Relaxed structures from a DFT study of SiCH2CHCH2 adsorbed on Ni/Si-terminated NiSi(111)

They can include metastable forms and reference structures, such as a clean host or a free molecule. Learned potentials proposed many of the starting structures, and made any amorphous part.

A slab (C3H5Ni42Si49), relaxed in rev-vdW-DF2 with the first 51 atoms held:
99
Lattice="12.2077 0 0 -3.6401 9.4845 0 0 0 25" pbc="T T F"
Si 10.925 0.632 6
Si 5.643 3.794 6
Si 0.36 6.955 6
Ni 10.224 2.833 6.214
Ni 4.942 5.995 6.214
Ni -0.341 9.156 6.214
Si 5.426 0.475 6.349
Si 0.144 3.637 6.349
Si 7.069 6.798 6.349
Si 1.746 1.488 6.425
Si 8.671 4.65 6.425
Si 3.389 7.811 6.425
Ni 3.874 2.291 6.56
Ni -1.409 5.453 6.56
Ni 5.516 8.614 6.56
Si 8.455 1.331 6.774
Si 3.172 4.492 6.774
Si -2.11 7.654 6.774
Ni 6.365 2.25 7.511
Ni 1.083 5.412 7.511
Ni 8.008 8.573 7.511
Ni -0.119 1.743 7.78
Ni 6.806 4.905 7.78
Ni 1.523 8.066 7.78
Si 9.998 2.662 8.517
Si 4.716 5.824 8.517
Si -0.567 8.985 8.517
Ni 2.372 1.702 8.731
Ni 9.297 4.863 8.731
Ni 4.015 8.025 8.731
Si 6.102 0.357 8.942
Si 4.499 2.505 8.866
Si 0.82 3.518 8.942
Si -0.783 5.667 8.866
Si 7.745 6.68 8.942
Si 6.142 8.828 8.866
Ni 8.229 1.16 9.077
Ni 2.947 4.321 9.077
Ni -2.336 7.483 9.077
Si 0.603 0.2 9.291
Si 7.528 3.361 9.291
Si 2.246 6.522 9.291
Ni 10.721 1.119 10.028
Ni 5.438 4.28 10.028
Ni 0.156 7.441 10.028
Ni 4.236 0.612 10.296
Ni -1.046 3.773 10.296
Ni 5.879 6.934 10.296
Si 2.147 1.531 11.033
Si 9.072 4.692 11.033
Si 3.789 7.854 11.033
Ni 6.722 0.565 11.235
Ni 8.36 6.881 11.207
Ni 1.443 3.729 11.251
Si 8.848 1.342 11.395
Si 3.582 4.524 11.419
Si -1.708 7.67 11.427
Si 6.811 8.71 11.442
Si 5.176 2.372 11.462
Si -0.131 5.529 11.508
Ni 0.379 0.01 11.572
Ni 7.315 3.19 11.617
Ni 2.019 6.332 11.59
Si -0.29 2.228 11.788
Si 6.584 5.378 11.802
Si 1.323 8.547 11.794
Ni 9.822 3.103 12.467
Ni -0.783 9.472 12.523
Ni 4.485 6.311 12.607
Ni 4.937 8.947 12.816
Ni 3.306 2.604 12.856
Ni -2.019 5.781 12.905
Si 8.104 6.744 13.48
Si 6.555 0.22 13.625
Si 1.264 3.436 13.648
Ni 5.731 2.465 13.689
Ni 0.43 5.649 13.728
Ni 7.367 8.888 13.69
Si 0.956 0.043 13.938
Si 9.528 1.226 14.008
Ni -0.49 1.875 13.984
Si 7.883 2.991 13.998
Si 4.252 4.376 13.973
Si 2.567 6.35 13.952
Si -1.035 7.605 14.039
Ni 1.159 8.166 13.989
Ni 6.446 4.999 14.06
Si 4.192 0.878 14.239
Si -1.154 4.065 14.324
Si 5.766 7.336 14.28
Si 8.85 4.935 14.92
C 6.544 5.631 16.109
C 5.709 6.902 16.142
H 4.666 6.688 16.425
C 8.017 5.729 16.474
H 6.06 4.77 16.582
H 8.362 6.767 16.604
H 6.107 7.696 16.794
H 8.27 5.161 17.383

A slab (C3H5Ni42Si49), relaxed in rev-vdW-DF2 with the first 51 atoms held:
99
Lattice="12.2077 0 0 -3.6401 9.4845 0 0 0 25" pbc="T T F"
Si 10.925 0.632 6
Si 5.643 3.794 6
Si 0.36 6.955 6
Ni 10.224 2.833 6.214
Ni 4.942 5.995 6.214
Ni -0.341 9.156 6.214
Si 5.426 0.475 6.349
Si 0.144 3.637 6.349
Si 7.069 6.798 6.349
Si 1.746 1.488 6.425
Si 8.671 4.65 6.425
Si 3.389 7.811 6.425
Ni 3.874 2.291 6.56
Ni -1.409 5.453 6.56
Ni 5.516 8.614 6.56
Si 8.455 1.331 6.774
Si 3.172 4.492 6.774
Si -2.11 7.654 6.774
Ni 6.365 2.25 7.511
Ni 1.083 5.412 7.511
Ni 8.008 8.573 7.511
Ni -0.119 1.743 7.78
Ni 6.806 4.905 7.78
Ni 1.523 8.066 7.78
Si 9.998 2.662 8.517
Si 4.716 5.824 8.517
Si -0.567 8.985 8.517
Ni 2.372 1.702 8.731
Ni 9.297 4.863 8.731
Ni 4.015 8.025 8.731
Si 6.102 0.357 8.942
Si 4.499 2.505 8.866
Si 0.82 3.518 8.942
Si -0.783 5.667 8.866
Si 7.745 6.68 8.942
Si 6.142 8.828 8.866
Ni 8.229 1.16 9.077
Ni 2.947 4.321 9.077
Ni -2.336 7.483 9.077
Si 0.603 0.2 9.291
Si 7.528 3.361 9.291
Si 2.246 6.522 9.291
Ni 10.721 1.119 10.028
Ni 5.438 4.28 10.028
Ni 0.156 7.441 10.028
Ni 4.236 0.612 10.296
Ni -1.046 3.773 10.296
Ni 5.879 6.934 10.296
Si 2.147 1.531 11.033
Si 9.072 4.692 11.033
Si 3.789 7.854 11.033
Ni 6.741 0.565 11.182
Ni 1.47 3.73 11.207
Ni 8.332 6.896 11.316
Si 8.858 1.354 11.433
Si -1.712 7.656 11.414
Si 6.798 8.719 11.379
Ni 0.416 0.029 11.541
Si 5.169 2.385 11.486
Si 3.611 4.583 11.456
Si -0.111 5.525 11.482
Ni 7.306 3.163 11.557
Ni 2.026 6.341 11.602
Si -0.317 2.238 11.763
Si 6.549 5.376 11.834
Si 1.345 8.559 11.772
Ni -0.745 9.459 12.501
Ni 9.698 3.058 12.731
Ni 3.298 2.618 12.838
Ni -2.01 5.736 12.842
Ni 4.442 6.41 12.77
Ni 4.951 8.929 12.861
Si 6.541 0.565 13.466
Ni 7.558 8.78 13.467
Si 1.243 3.426 13.571
Si 8.198 6.507 13.679
Ni 5.697 2.624 13.783
Ni 0.301 5.651 13.751
Si 1.048 0.054 13.925
Ni -0.416 1.813 13.925
Si 7.797 3.488 13.894
Si 2.409 6.016 13.984
Si -1.075 7.566 14.012
Ni 1.141 8.192 13.967
Si 4.186 4.384 14.085
Ni 6.319 5.174 14.07
Si 9.703 0.973 14.168
Si 4.135 0.929 14.289
Si -1.112 3.988 14.328
Si 6.072 7.47 14.475
Si 3.434 8.035 14.532
C 9.357 0.464 16.009
C 5.578 8.408 16.147
C 4.109 8.006 16.306
H 8.472 0.973 16.425
H 10.239 0.823 16.562
H 4.008 6.969 16.669
H 6.207 8.042 16.975
H 3.538 8.665 16.983

A slab (C3H5Ni42Si49), relaxed in rev-vdW-DF2 with the first 51 atoms held:
99
Lattice="12.2077 0 0 -3.6401 9.4845 0 0 0 25" pbc="T T F"
Si 10.925 0.632 6
Si 5.643 3.794 6
Si 0.36 6.955 6
Ni 10.224 2.833 6.214
Ni 4.942 5.995 6.214
Ni -0.341 9.156 6.214
Si 5.426 0.475 6.349
Si 0.144 3.637 6.349
Si 7.069 6.798 6.349
Si 1.746 1.488 6.425
Si 8.671 4.65 6.425
Si 3.389 7.811 6.425
Ni 3.874 2.291 6.56
Ni -1.409 5.453 6.56
Ni 5.516 8.614 6.56
Si 8.455 1.331 6.774
Si 3.172 4.492 6.774
Si -2.11 7.654 6.774
Ni 6.365 2.25 7.511
Ni 1.083 5.412 7.511
Ni 8.008 8.573 7.511
Ni -0.119 1.743 7.78
Ni 6.806 4.905 7.78
Ni 1.523 8.066 7.78
Si 9.998 2.662 8.517
Si 4.716 5.824 8.517
Si -0.567 8.985 8.517
Ni 2.372 1.702 8.731
Ni 9.297 4.863 8.731
Ni 4.015 8.025 8.731
Si 6.102 0.357 8.942
Si 4.499 2.505 8.866
Si 0.82 3.518 8.942
Si -0.783 5.667 8.866
Si 7.745 6.68 8.942
Si 6.142 8.828 8.866
Ni 8.229 1.16 9.077
Ni 2.947 4.321 9.077
Ni -2.336 7.483 9.077
Si 0.603 0.2 9.291
Si 7.528 3.361 9.291
Si 2.246 6.522 9.291
Ni 10.721 1.119 10.028
Ni 5.438 4.28 10.028
Ni 0.156 7.441 10.028
Ni 4.236 0.612 10.296
Ni -1.046 3.773 10.296
Ni 5.879 6.934 10.296
Si 2.147 1.531 11.033
Si 9.072 4.692 11.033
Si 3.789 7.854 11.033
Ni 6.724 0.575 11.239
Ni 1.442 3.711 11.187
Ni 8.387 6.88 11.237
Si 8.864 1.345 11.412
Si 3.566 4.468 11.422
Si -1.695 7.7 11.427
Si 5.159 2.374 11.497
Si -0.136 5.545 11.491
Si 6.817 8.685 11.479
Ni 0.377 0.011 11.554
Ni 7.298 3.175 11.597
Ni 2.025 6.329 11.591
Si 1.336 8.551 11.7
Si -0.324 2.228 11.785
Si 6.621 5.39 11.778
Ni 9.78 3.138 12.531
Ni 4.504 6.253 12.502
Ni -0.83 9.467 12.713
Ni 4.94 8.904 12.828
Ni 3.288 2.546 12.948
Ni -1.972 5.843 12.933
Si 1.21 3.638 13.475
Si 6.633 0.248 13.643
Si 8.177 6.59 13.638
Ni 5.737 2.436 13.738
Ni 0.418 5.704 13.749
Ni 1.358 8.019 13.793
Ni 7.23 8.796 13.764
Si -2.866 9.21 13.834
Si 9.494 1.23 14.036
Ni -0.505 1.859 13.987
Si 7.884 3.121 13.951
Si 4.31 4.356 14.044
Ni 6.488 4.955 13.965
Si 2.631 6.14 13.993
Si 4.368 0.696 14.333
Si -1.161 4.088 14.288
Si 5.771 7.129 14.264
Si -0.914 7.599 14.255
Si 1.806 1.675 14.58
C 3.579 0.269 16.078
C -0.714 8.336 16.076
C 2.572 1.417 16.296
H 3.089 2.339 16.608
H -0.056 7.626 16.601
H -1.676 8.354 16.618
H 4.376 0.3 16.84
H 1.802 1.175 17.048

A slab (C3H5Ni42Si49), relaxed in rev-vdW-DF2 with the first 51 atoms held:
99
Lattice="12.2077 0 0 -3.6401 9.4845 0 0 0 25" pbc="T T F"
Si 10.925 0.632 6
Si 5.643 3.794 6
Si 0.36 6.955 6
Ni 10.224 2.833 6.214
Ni 4.942 5.995 6.214
Ni -0.341 9.156 6.214
Si 5.426 0.475 6.349
Si 0.144 3.637 6.349
Si 7.069 6.798 6.349
Si 1.746 1.488 6.425
Si 8.671 4.65 6.425
Si 3.389 7.811 6.425
Ni 3.874 2.291 6.56
Ni -1.409 5.453 6.56
Ni 5.516 8.614 6.56
Si 8.455 1.331 6.774
Si 3.172 4.492 6.774
Si -2.11 7.654 6.774
Ni 6.365 2.25 7.511
Ni 1.083 5.412 7.511
Ni 8.008 8.573 7.511
Ni -0.119 1.743 7.78
Ni 6.806 4.905 7.78
Ni 1.523 8.066 7.78
Si 9.998 2.662 8.517
Si 4.716 5.824 8.517
Si -0.567 8.985 8.517
Ni 2.372 1.702 8.731
Ni 9.297 4.863 8.731
Ni 4.015 8.025 8.731
Si 6.102 0.357 8.942
Si 4.499 2.505 8.866
Si 0.82 3.518 8.942
Si -0.783 5.667 8.866
Si 7.745 6.68 8.942
Si 6.142 8.828 8.866
Ni 8.229 1.16 9.077
Ni 2.947 4.321 9.077
Ni -2.336 7.483 9.077
Si 0.603 0.2 9.291
Si 7.528 3.361 9.291
Si 2.246 6.522 9.291
Ni 10.721 1.119 10.028
Ni 5.438 4.28 10.028
Ni 0.156 7.441 10.028
Ni 4.236 0.612 10.296
Ni -1.046 3.773 10.296
Ni 5.879 6.934 10.296
Si 2.147 1.531 11.033
Si 9.072 4.692 11.033
Si 3.789 7.854 11.033
Ni 8.387 6.871 11.243
Ni 6.676 0.585 11.264
Ni 1.437 3.73 11.253
Si 8.83 1.325 11.415
Si 3.579 4.449 11.433
Si -1.683 7.658 11.441
Si 6.874 8.69 11.422
Si 5.221 2.394 11.492
Si -0.112 5.527 11.472
Ni 7.349 3.175 11.576
Ni 2.031 6.305 11.604
Ni -3.227 9.48 11.575
Si -0.28 2.22 11.737
Si 1.377 8.514 11.747
Si 6.605 5.383 11.77
Ni 4.481 6.245 12.496
Ni 9.785 3.13 12.558
Ni -0.737 9.437 12.582
Ni 4.984 8.813 12.663
Ni 3.373 2.561 12.883
Ni -1.997 5.724 12.867
Si 8.17 6.584 13.615
Si 1.267 3.315 13.659
Ni 0.435 5.548 13.707
Ni 7.39 8.77 13.686
Si 4.75 0.781 13.801
Si 9.547 1.121 13.836
Ni 5.96 2.631 13.775
Ni -0.469 1.756 13.88
Ni 1.231 8.006 13.927
Si -2.67 9.443 13.934
Si 8.072 3.725 14.026
Ni 6.339 5.177 13.952
Si 2.581 6.121 14.012
Si -0.997 7.476 14.002
Si 4.258 4.348 14.059
Si -1.141 3.993 14.296
Si 5.675 7.336 14.349
Si 3.509 8.419 14.555
Si 7.46 1.311 14.996
C 8.709 3.596 15.913
C 10.232 3.818 16.034
H 8.189 4.465 16.348
C 8.114 2.302 16.535
H 10.724 2.986 16.562
H -1.755 4.736 16.605
H 8.873 1.713 17.072
H 7.299 2.536 17.236

A slab (C3H5Ni42Si49), relaxed in rev-vdW-DF2 with the first 51 atoms held:
99
Lattice="12.2077 0 0 -3.6401 9.4845 0 0 0 25" pbc="T T F"
Si 10.925 0.632 6
Si 5.643 3.794 6
Si 0.36 6.955 6
Ni 10.224 2.833 6.214
Ni 4.942 5.995 6.214
Ni -0.341 9.156 6.214
Si 5.426 0.475 6.349
Si 0.144 3.637 6.349
Si 7.069 6.798 6.349
Si 1.746 1.488 6.425
Si 8.671 4.65 6.425
Si 3.389 7.811 6.425
Ni 3.874 2.291 6.56
Ni -1.409 5.453 6.56
Ni 5.516 8.614 6.56
Si 8.455 1.331 6.774
Si 3.172 4.492 6.774
Si -2.11 7.654 6.774
Ni 6.365 2.25 7.511
Ni 1.083 5.412 7.511
Ni 8.008 8.573 7.511
Ni -0.119 1.743 7.78
Ni 6.806 4.905 7.78
Ni 1.523 8.066 7.78
Si 9.998 2.662 8.517
Si 4.716 5.824 8.517
Si -0.567 8.985 8.517
Ni 2.372 1.702 8.731
Ni 9.297 4.863 8.731
Ni 4.015 8.025 8.731
Si 6.102 0.357 8.942
Si 4.499 2.505 8.866
Si 0.82 3.518 8.942
Si -0.783 5.667 8.866
Si 7.745 6.68 8.942
Si 6.142 8.828 8.866
Ni 8.229 1.16 9.077
Ni 2.947 4.321 9.077
Ni -2.336 7.483 9.077
Si 0.603 0.2 9.291
Si 7.528 3.361 9.291
Si 2.246 6.522 9.291
Ni 10.721 1.119 10.028
Ni 5.438 4.28 10.028
Ni 0.156 7.441 10.028
Ni 4.236 0.612 10.296
Ni -1.046 3.773 10.296
Ni 5.879 6.934 10.296
Si 2.147 1.531 11.033
Si 9.072 4.692 11.033
Si 3.789 7.854 11.033
Ni 1.464 3.725 11.147
Ni 8.37 6.889 11.234
Ni 6.707 0.57 11.286
Si 8.864 1.34 11.421
Si 5.146 2.391 11.406
Si 3.58 4.505 11.448
Si -1.702 7.707 11.428
Ni 7.326 3.18 11.542
Si -0.123 5.547 11.487
Si 6.831 8.693 11.489
Ni 0.399 0.045 11.648
Ni 2.023 6.317 11.56
Si -0.312 2.244 11.77
Si 6.586 5.391 11.808
Si 1.31 8.531 11.799
Ni 9.802 3.152 12.521
Ni 4.417 6.27 12.649
Ni -0.781 9.482 12.59
Ni 3.3 2.607 12.9
Ni -2.008 5.788 12.854
Ni 4.946 8.921 12.852
Si 1.23 3.73 13.386
Ni 5.873 2.446 13.504
Si 6.552 0.187 13.642
Si 8.149 6.548 13.611
Ni 7.318 8.823 13.749
Ni 0.399 5.786 13.77
Si 7.931 3.25 13.902
Si 2.528 6.542 13.916
Si 9.516 1.253 14.024
Ni -0.484 1.905 13.969
Ni 6.389 4.973 13.996
Si -1.097 7.587 14.04
Ni 1.067 8.278 14.014
Si -2.764 9.331 14.101
Si -1.139 4.108 14.289
Si 5.819 7.188 14.262
Si 4.322 1.038 14.43
Si 4.364 4.008 14.401
Si 1.827 1.916 14.732
C 4.478 1.854 16.203
C 3.786 3.229 16.158
C 2.288 2.967 16.279
H 1.679 3.886 16.261
H 5.56 1.923 16.393
H 4.029 1.223 16.992
H 4.15 3.895 16.962
H 2.057 2.423 17.211
